Relaxed structures: Fd-3m C(111) on P-3m1 Sm2O2S(0001)

7 cells of C(111) on 3 of Sm2O2S(0001), with [12-3] along [1-100]; the film is strained by +1.2% and +1.2% in the plane and +0.0% along its normal. The learned potential PET-MAD placed the film on the substrate, for up to three pairs of terminations. DFT then relaxed up to 6 Å on each side of the interface, with the rest of the substrate held and the rest of the film rigid, and the same atoms of each slab alone.

The strained slab of Fd-3m C(111) alone (C98H7), relaxed in r2SCAN+rVV10:
105
Lattice="0 6.741 0 -5.8379 -3.3705 0 0 0 28" pbc="T T F"
C -4.448 -0.659 7.186
C -0.278 0.786 7.187
C -2.78 1.27 7.187
C -5.28 1.753 7.186
C -1.11 3.197 7.187
C -3.61 3.675 7.185
C -1.944 5.6 7.188
C -3.335 -1.622 7.454
C -1.669 0.306 7.45
C -4.17 0.786 7.451
C 0 2.231 7.452
C -2.498 2.714 7.454
C -5.001 3.198 7.453
C -0.83 4.64 7.452
C -3.339 -1.608 9.134
C -5.837 -1.127 9.135
C -1.673 0.317 9.131
C -4.172 0.8 9.134
C -2.503 2.725 9.135
C -5.007 3.206 9.134
C -0.835 4.651 9.136
C -4.727 -2.092 9.619
C -3.061 -0.164 9.619
C -5.561 0.318 9.618
C -1.39 1.761 9.616
C -3.894 2.245 9.619
C -2.225 4.171 9.616
C -0.56 6.096 9.616
C -4.727 -2.092 11.172
C -3.059 -0.166 11.172
C -5.561 0.316 11.172
C -1.391 1.76 11.172
C -3.893 2.242 11.172
C -2.225 4.168 11.172
C -0.557 6.094 11.172
C -4.449 -0.647 11.686
C -0.279 0.797 11.686
C -2.781 1.279 11.686
C -5.283 1.76 11.686
C -1.113 3.205 11.686
C -3.615 3.686 11.686
C -1.947 5.612 11.686
C -4.449 -0.647 13.226
C -0.279 0.797 13.226
C -2.781 1.279 13.226
C -5.283 1.76 13.226
C -1.113 3.205 13.226
C -3.615 3.686 13.226
C -1.947 5.612 13.226
C -3.337 -1.61 13.74
C -1.669 0.316 13.74
C -4.171 0.797 13.74
C -0.001 2.242 13.74
C -2.503 2.723 13.74
C -5.005 3.205 13.74
C -0.835 4.649 13.74
C -3.337 -1.61 15.281
C -1.669 0.316 15.281
C -4.171 0.797 15.281
C -0.001 2.242 15.281
C -2.503 2.723 15.281
C -5.005 3.205 15.281
C -0.835 4.649 15.281
C -4.727 -2.092 15.794
C -3.059 -0.166 15.794
C -5.561 0.316 15.794
C -1.391 1.76 15.794
C -3.893 2.242 15.794
C -2.225 4.168 15.794
C -0.557 6.094 15.794
C -4.726 -2.092 17.329
C -3.058 -0.166 17.329
C -5.56 0.316 17.329
C -1.39 1.76 17.329
C -3.892 2.242 17.329
C -2.224 4.168 17.329
C -0.556 6.094 17.329
C -4.448 -0.647 17.841
C -0.278 0.797 17.841
C -2.78 1.279 17.841
C -5.282 1.76 17.841
C -1.112 3.205 17.841
C -3.614 3.686 17.841
C -1.946 5.612 17.841
C -4.448 -0.647 19.381
C -0.278 0.797 19.381
C -2.78 1.279 19.381
C -5.282 1.76 19.381
C -1.112 3.205 19.381
C -3.614 3.686 19.381
C -1.946 5.612 19.381
C -3.336 -1.609 19.864
C -1.668 0.316 19.864
C -4.17 0.798 19.864
C 0 2.242 19.864
C -2.502 2.724 19.864
C -5.004 3.205 19.864
C -0.834 4.65 19.864
H -3.339 -1.607 20.963
H -1.671 0.319 20.963
H -4.173 0.8 20.963
H -0.003 2.245 20.963
H -2.505 2.726 20.963
H -5.007 3.208 20.963
H -0.837 4.652 20.963
